Relaxed crystal structures

Sr2ErRuO6 (P21/c), relaxed in PBE:
{"group": "P2_1/c", "cell": {"a": 5.781, "b": 5.825, "c": 9.997, "beta": 124.99}, "sites": [["Sr", "4e", 0.2579, 0.0328, 0.7507], ["Er", "2a", 0, 0, 0], ["Ru", "2d", 0.5, 0, 0.5], ["O", "4e", 0.1961, 0.0163, 0.2651], ["O", "4e", 0.2664, 0.7016, 0.0358], ["O", "4e", 0.3383, 0.2293, 0.0375]]}

Sr2ScRuO6 (P21/c), relaxed in PBE:
{"group": "P2_1/c", "cell": {"a": 5.683, "b": 5.674, "c": 9.814, "beta": 125.27}, "sites": [["Sr", "4e", 0.2534, 0.0182, 0.7504], ["Sc", "2a", 0, 0, 0], ["Ru", "2d", 0.5, 0, 0.5], ["O", "4e", 0.207, 0.0066, 0.2579], ["O", "4e", 0.2603, 0.7179, 0.0264], ["O", "4e", 0.3096, 0.2329, 0.0266]]}

Sr2CaRuO6 (P21/c), relaxed in PBE:
{"group": "P2_1/c", "cell": {"a": 5.769, "b": 5.894, "c": 9.993, "beta": 124.81}, "sites": [["Sr", "4e", 0.2597, 0.0455, 0.7492], ["Ca", "2a", 0, 0, 0], ["Ru", "2d", 0.5, 0, 0.5], ["O", "4e", 0.1931, 0.0247, 0.2726], ["O", "4e", 0.272, 0.6892, 0.0405], ["O", "4e", 0.3619, 0.2319, 0.0461]]}

Sr2CaRuO6 (Fm-3m), relaxed in PBE:
{"group": "Fm-3m", "cell": {"a": 8.261}, "sites": [["Sr", "8c", 0.25, 0.25, 0.25], ["Ca", "4b", 0.5, 0.5, 0.5], ["Ru", "4a", 0, 0, 0], ["O", "24e", 0.2313, 0, 0]]}

SrRu2B2 (Fddd), relaxed in PBE:
{"group": "Fddd", "origin": 1, "cell": {"a": 6.341, "b": 9.543, "c": 10.152}, "sites": [["Sr", "8a", 0, 0, 0], ["Ru", "16g", 0, 0, 0.365], ["B", "16f", 0, 0.3285, 0]]}

NaSr2RuO6 (P21/c), relaxed in PBE:
{"group": "P2_1/c", "cell": {"a": 5.702, "b": 5.951, "c": 9.927, "beta": 125.17}, "sites": [["Sr", "4e", 0.2609, 0.0586, 0.7477], ["Na", "2a", 0, 0, 0], ["Ru", "2d", 0.5, 0, 0.5], ["O", "4e", 0.1897, 0.0291, 0.2756], ["O", "4e", 0.2685, 0.677, 0.0404], ["O", "4e", 0.3784, 0.2341, 0.0501]]}

Sr2FeRuO6 (I4/m), relaxed in PBE:
{"group": "I4/m", "cell": {"a": 5.509, "c": 8.101}, "sites": [["Sr", "4d", 0, 0.5, 0.25], ["Fe", "2b", 0, 0, 0.5], ["Ru", "2a", 0, 0, 0], ["O", "4e", 0, 0, 0.2438], ["O", "8h", 0.2893, 0.2069, 0]]}
